Relaxed structures from a DFT study of MoOBr adsorbed on Si-terminated tetragonal MoSi2(112)

They can include metastable forms and reference structures, such as a clean host or a free molecule. Learned potentials proposed many of the starting structures, and made any amorphous part.

A slab (BrMo25OSi60), relaxed in rev-vdW-DF2 with the first 48 atoms held:
87
Lattice="12.8556 0 0 -3.222 9.6417 0 0 0 25" pbc="T T F"
Si 3.178 3.18 6
Si 9.606 3.18 6
Si -0.039 6.394 6
Si 6.389 6.394 6
Si 3.172 9.608 6
Si 9.6 9.608 6
Si 5.609 2.397 6.673
Si 12.036 2.397 6.673
Si 2.392 5.611 6.673
Si 8.82 5.611 6.673
Si -0.825 8.825 6.673
Si 5.603 8.825 6.673
Mo 1.581 1.583 7.321
Mo 8.009 1.583 7.321
Mo 4.793 4.797 7.321
Mo 11.22 4.797 7.321
Mo 1.576 8.011 7.321
Mo 8.004 8.011 7.321
Si 3.982 0.769 7.968
Si 10.41 0.769 7.968
Si 0.765 3.983 7.968
Si 7.193 3.983 7.968
Si 3.977 7.197 7.968
Si 10.404 7.197 7.968
Si 3.196 3.199 8.641
Si 9.624 3.199 8.641
Si -0.02 6.413 8.641
Si 6.407 6.413 8.641
Si 3.191 9.627 8.641
Si 9.619 9.627 8.641
Mo 5.597 2.385 9.289
Mo 12.024 2.385 9.289
Mo 2.38 5.599 9.289
Mo 8.808 5.599 9.289
Mo -0.836 8.813 9.289
Mo 5.591 8.813 9.289
Si 1.57 1.571 9.937
Si 7.997 1.571 9.937
Si 4.781 4.785 9.937
Si 11.209 4.785 9.937
Si 1.564 7.999 9.937
Si 7.992 7.999 9.937
Si 4 0.787 10.609
Si 10.428 0.787 10.609
Si 0.784 4.001 10.609
Si 7.212 4.001 10.609
Si 3.995 7.215 10.609
Si 10.423 7.215 10.609
Mo -0.031 6.403 11.234
Mo 3.179 3.203 11.266
Mo 9.613 3.189 11.263
Mo 6.408 6.402 11.256
Mo 3.181 9.617 11.303
Mo 9.617 9.629 11.29
Si 5.594 2.413 11.848
Si 12.05 2.394 11.848
Si 8.822 5.609 11.843
Si 5.606 8.817 11.844
Si 2.399 5.609 11.857
Si -0.824 8.818 11.862
Si 1.557 8.024 12.559
Si 8.008 1.594 12.692
Si 11.198 4.799 12.702
Si 7.984 8.007 12.736
Si 1.577 1.589 12.776
Si 4.774 4.805 12.767
Mo 4.003 0.798 13.162
Mo 10.434 0.814 13.178
Mo 0.805 4.026 13.185
Mo 7.229 4.026 13.17
Mo 4.012 7.23 13.165
Mo 10.431 7.221 13.158
Si -0.07 6.431 13.81
Si 3.19 3.198 13.865
Si 9.564 3.209 13.86
Si 6.369 6.416 13.859
Si 9.545 9.63 13.881
Si 3.115 9.569 14.004
Si 5.668 2.429 14.309
Si 11.943 2.646 14.314
Si 8.802 5.758 14.322
Si 5.611 8.909 14.298
Si 2.311 5.779 14.437
Si -0.977 9.042 14.458
Mo 1.421 8.061 15.041
O -0.284 8.658 15.921
Br 2.329 6.245 16.871

A slab (BrMo25OSi60), relaxed in rev-vdW-DF2 with the first 48 atoms held:
87
Lattice="12.8556 0 0 -3.222 9.6417 0 0 0 25" pbc="T T F"
Si 3.178 3.18 6
Si 9.606 3.18 6
Si -0.039 6.394 6
Si 6.389 6.394 6
Si 3.172 9.608 6
Si 9.6 9.608 6
Si 5.609 2.397 6.673
Si 12.036 2.397 6.673
Si 2.392 5.611 6.673
Si 8.82 5.611 6.673
Si -0.825 8.825 6.673
Si 5.603 8.825 6.673
Mo 1.581 1.583 7.321
Mo 8.009 1.583 7.321
Mo 4.793 4.797 7.321
Mo 11.22 4.797 7.321
Mo 1.576 8.011 7.321
Mo 8.004 8.011 7.321
Si 3.982 0.769 7.968
Si 10.41 0.769 7.968
Si 0.765 3.983 7.968
Si 7.193 3.983 7.968
Si 3.977 7.197 7.968
Si 10.404 7.197 7.968
Si 3.196 3.199 8.641
Si 9.624 3.199 8.641
Si -0.02 6.413 8.641
Si 6.407 6.413 8.641
Si 3.191 9.627 8.641
Si 9.619 9.627 8.641
Mo 5.597 2.385 9.289
Mo 12.024 2.385 9.289
Mo 2.38 5.599 9.289
Mo 8.808 5.599 9.289
Mo -0.836 8.813 9.289
Mo 5.591 8.813 9.289
Si 1.57 1.571 9.937
Si 7.997 1.571 9.937
Si 4.781 4.785 9.937
Si 11.209 4.785 9.937
Si 1.564 7.999 9.937
Si 7.992 7.999 9.937
Si 4 0.787 10.609
Si 10.428 0.787 10.609
Si 0.784 4.001 10.609
Si 7.212 4.001 10.609
Si 3.995 7.215 10.609
Si 10.423 7.215 10.609
Mo -0.031 6.402 11.241
Mo 3.179 3.205 11.273
Mo 9.612 3.188 11.262
Mo 6.409 6.403 11.26
Mo 3.178 9.617 11.307
Mo 9.618 9.626 11.293
Si 12.048 2.393 11.846
Si 8.82 5.607 11.845
Si 5.611 8.81 11.843
Si 5.595 2.403 11.851
Si 2.393 5.617 11.859
Si -0.816 8.809 11.857
Si 1.553 8.011 12.591
Si 8.008 1.605 12.677
Si 4.78 4.811 12.738
Si 11.189 4.802 12.692
Si 7.981 8.012 12.736
Si 1.581 1.602 12.755
Mo 4.005 7.231 13.145
Mo 4.007 0.789 13.163
Mo 10.439 0.817 13.179
Mo 0.801 4.038 13.182
Mo 7.225 4.026 13.173
Mo 10.439 7.22 13.157
Si -0.085 6.401 13.846
Si 12.752 0.003 13.886
Si 3.196 3.213 13.869
Si 9.546 3.219 13.865
Si 6.342 6.435 13.874
Si 3.112 9.591 14.006
Si 5.624 2.473 14.319
Si 11.899 2.69 14.308
Si 8.741 5.828 14.318
Si 5.528 9.016 14.296
Si 2.335 5.765 14.364
Si -1.018 9.086 14.401
Mo 1.513 8.055 15.177
O -0.236 8.674 15.816
Br 3.026 7.974 17.117

A slab (BrMo25OSi60), relaxed in rev-vdW-DF2 with the first 48 atoms held:
87
Lattice="12.8556 0 0 -3.222 9.6417 0 0 0 25" pbc="T T F"
Si 3.178 3.18 6
Si 9.606 3.18 6
Si -0.039 6.394 6
Si 6.389 6.394 6
Si 3.172 9.608 6
Si 9.6 9.608 6
Si 5.609 2.397 6.673
Si 12.036 2.397 6.673
Si 2.392 5.611 6.673
Si 8.82 5.611 6.673
Si -0.825 8.825 6.673
Si 5.603 8.825 6.673
Mo 1.581 1.583 7.321
Mo 8.009 1.583 7.321
Mo 4.793 4.797 7.321
Mo 11.22 4.797 7.321
Mo 1.576 8.011 7.321
Mo 8.004 8.011 7.321
Si 3.982 0.769 7.968
Si 10.41 0.769 7.968
Si 0.765 3.983 7.968
Si 7.193 3.983 7.968
Si 3.977 7.197 7.968
Si 10.404 7.197 7.968
Si 3.196 3.199 8.641
Si 9.624 3.199 8.641
Si -0.02 6.413 8.641
Si 6.407 6.413 8.641
Si 3.191 9.627 8.641
Si 9.619 9.627 8.641
Mo 5.597 2.385 9.289
Mo 12.024 2.385 9.289
Mo 2.38 5.599 9.289
Mo 8.808 5.599 9.289
Mo -0.836 8.813 9.289
Mo 5.591 8.813 9.289
Si 1.57 1.571 9.937
Si 7.997 1.571 9.937
Si 4.781 4.785 9.937
Si 11.209 4.785 9.937
Si 1.564 7.999 9.937
Si 7.992 7.999 9.937
Si 4 0.787 10.609
Si 10.428 0.787 10.609
Si 0.784 4.001 10.609
Si 7.212 4.001 10.609
Si 3.995 7.215 10.609
Si 10.423 7.215 10.609
Mo 3.187 3.186 11.242
Mo 9.625 3.18 11.256
Mo -0.02 6.401 11.28
Mo 6.397 6.402 11.304
Mo 3.184 9.639 11.287
Mo 9.607 9.615 11.261
Si 12.03 2.41 11.842
Si -0.829 8.826 11.844
Si 5.589 8.836 11.843
Si 5.593 2.405 11.858
Si 2.4 5.607 11.86
Si 8.825 5.597 11.851
Si 4.795 4.773 12.591
Si 1.585 1.551 12.697
Si 8.022 1.581 12.743
Si 1.592 7.992 12.712
Si 8.029 8.009 12.679
Si 11.225 4.778 12.77
Mo 4.011 7.221 13.15
Mo 4.012 0.797 13.16
Mo 10.453 0.81 13.176
Mo 0.829 4.012 13.18
Mo 7.218 4.008 13.162
Mo -2.417 7.232 13.173
Si 3.191 3.124 13.849
Si 9.634 3.172 13.863
Si 0.002 6.372 13.873
Si 3.211 9.527 13.893
Si 9.636 9.556 13.865
Si 6.376 6.325 14
Si -0.556 2.275 14.308
Si 8.925 5.593 14.321
Si -0.609 8.747 14.317
Si 5.834 8.721 14.287
Si 5.885 2.198 14.402
Si 2.568 5.535 14.367
Mo 4.851 4.724 15.179
O 5.476 2.98 15.817
Br 4.787 6.243 17.116

A slab (BrMo25OSi60), relaxed in rev-vdW-DF2 with the first 48 atoms held:
87
Lattice="12.8556 0 0 -3.222 9.6417 0 0 0 25" pbc="T T F"
Si 3.178 3.18 6
Si 9.606 3.18 6
Si -0.039 6.394 6
Si 6.389 6.394 6
Si 3.172 9.608 6
Si 9.6 9.608 6
Si 5.609 2.397 6.673
Si 12.036 2.397 6.673
Si 2.392 5.611 6.673
Si 8.82 5.611 6.673
Si -0.825 8.825 6.673
Si 5.603 8.825 6.673
Mo 1.581 1.583 7.321
Mo 8.009 1.583 7.321
Mo 4.793 4.797 7.321
Mo 11.22 4.797 7.321
Mo 1.576 8.011 7.321
Mo 8.004 8.011 7.321
Si 3.982 0.769 7.968
Si 10.41 0.769 7.968
Si 0.765 3.983 7.968
Si 7.193 3.983 7.968
Si 3.977 7.197 7.968
Si 10.404 7.197 7.968
Si 3.196 3.199 8.641
Si 9.624 3.199 8.641
Si -0.02 6.413 8.641
Si 6.407 6.413 8.641
Si 3.191 9.627 8.641
Si 9.619 9.627 8.641
Mo 5.597 2.385 9.289
Mo 12.024 2.385 9.289
Mo 2.38 5.599 9.289
Mo 8.808 5.599 9.289
Mo -0.836 8.813 9.289
Mo 5.591 8.813 9.289
Si 1.57 1.571 9.937
Si 7.997 1.571 9.937
Si 4.781 4.785 9.937
Si 11.209 4.785 9.937
Si 1.564 7.999 9.937
Si 7.992 7.999 9.937
Si 4 0.787 10.609
Si 10.428 0.787 10.609
Si 0.784 4.001 10.609
Si 7.212 4.001 10.609
Si 3.995 7.215 10.609
Si 10.423 7.215 10.609
Mo 9.61 9.614 11.242
Mo 3.186 3.188 11.304
Mo 9.625 3.187 11.28
Mo -0.027 6.426 11.287
Mo 6.395 6.402 11.261
Mo 3.192 9.608 11.256
Si 2.378 5.622 11.843
Si 8.816 5.611 11.844
Si 5.597 8.838 11.843
Si 5.614 2.383 11.852
Si 12.044 2.393 11.86
Si -0.84 8.834 11.858
Si 1.584 1.56 12.591
Si 4.818 4.795 12.679
Si 11.236 4.779 12.713
Si 1.59 8.009 12.742
Si 8.006 7.979 12.696
Si 8.014 1.565 12.77
Mo 0.8 4.007 13.149
Mo 4.006 0.794 13.162
Mo 10.473 0.797 13.18
Mo 7.228 4.018 13.173
Mo 4.02 7.238 13.176
Mo 10.435 7.225 13.16
Si 9.613 9.551 13.85
Si 9.646 3.159 13.873
Si -0.001 6.314 13.893
Si 6.425 6.343 13.864
Si 3.201 9.601 13.862
Si 3.165 3.112 14
Si 5.712 2.38 14.321
Si 2.621 5.508 14.286
Si 9.032 5.536 14.317
Si 5.864 8.705 14.309
Si -0.644 2.321 14.366
Si -0.548 8.625 14.401
Mo 1.639 1.512 15.179
O -0.961 9.408 15.815
Br 1.581 3.032 17.116

A slab (BrMo25OSi60), relaxed in rev-vdW-DF2 with the first 48 atoms held:
87
Lattice="12.8556 0 0 -3.222 9.6417 0 0 0 25" pbc="T T F"
Si 3.178 3.18 6
Si 9.606 3.18 6
Si -0.039 6.394 6
Si 6.389 6.394 6
Si 3.172 9.608 6
Si 9.6 9.608 6
Si 5.609 2.397 6.673
Si 12.036 2.397 6.673
Si 2.392 5.611 6.673
Si 8.82 5.611 6.673
Si -0.825 8.825 6.673
Si 5.603 8.825 6.673
Mo 1.581 1.583 7.321
Mo 8.009 1.583 7.321
Mo 4.793 4.797 7.321
Mo 11.22 4.797 7.321
Mo 1.576 8.011 7.321
Mo 8.004 8.011 7.321
Si 3.982 0.769 7.968
Si 10.41 0.769 7.968
Si 0.765 3.983 7.968
Si 7.193 3.983 7.968
Si 3.977 7.197 7.968
Si 10.404 7.197 7.968
Si 3.196 3.199 8.641
Si 9.624 3.199 8.641
Si -0.02 6.413 8.641
Si 6.407 6.413 8.641
Si 3.191 9.627 8.641
Si 9.619 9.627 8.641
Mo 5.597 2.385 9.289
Mo 12.024 2.385 9.289
Mo 2.38 5.599 9.289
Mo 8.808 5.599 9.289
Mo -0.836 8.813 9.289
Mo 5.591 8.813 9.289
Si 1.57 1.571 9.937
Si 7.997 1.571 9.937
Si 4.781 4.785 9.937
Si 11.209 4.785 9.937
Si 1.564 7.999 9.937
Si 7.992 7.999 9.937
Si 4 0.787 10.609
Si 10.428 0.787 10.609
Si 0.784 4.001 10.609
Si 7.212 4.001 10.609
Si 3.995 7.215 10.609
Si 10.423 7.215 10.609
Mo 3.185 3.188 11.241
Mo 9.625 3.189 11.259
Mo -0.021 6.412 11.293
Mo 6.395 6.403 11.307
Mo 3.174 9.633 11.273
Mo 9.606 9.616 11.262
Si 12.037 2.393 11.845
Si 8.827 5.596 11.843
Si -0.812 8.82 11.846
Si 5.609 2.403 11.86
Si 2.401 5.595 11.856
Si 5.59 8.831 11.851
Si 4.769 4.797 12.592
Si 1.55 1.588 12.692
Si 7.997 1.597 12.736
Si 11.197 4.798 12.736
Si 8.002 8.033 12.678
Si 1.576 8.029 12.755
Mo 7.221 4.018 13.144
Mo 4.018 0.823 13.182
Mo 10.441 0.812 13.174
Mo 0.8 4.006 13.157
Mo -2.421 7.244 13.179
Mo 4.002 7.216 13.162
Si 3.133 3.186 13.846
Si 12.762 0.004 13.865
Si 9.558 3.22 13.874
Si -0.108 6.43 13.886
Si 3.192 9.639 13.869
Si 6.328 6.378 14.006
Si 11.959 2.613 14.319
Si 8.742 5.805 14.296
Si 5.621 8.899 14.319
Si -0.961 9.118 14.308
Si 5.553 2.551 14.365
Si 2.2 5.871 14.401
Mo 4.732 4.841 15.178
O 2.983 5.46 15.815
Br 6.241 4.756 17.122
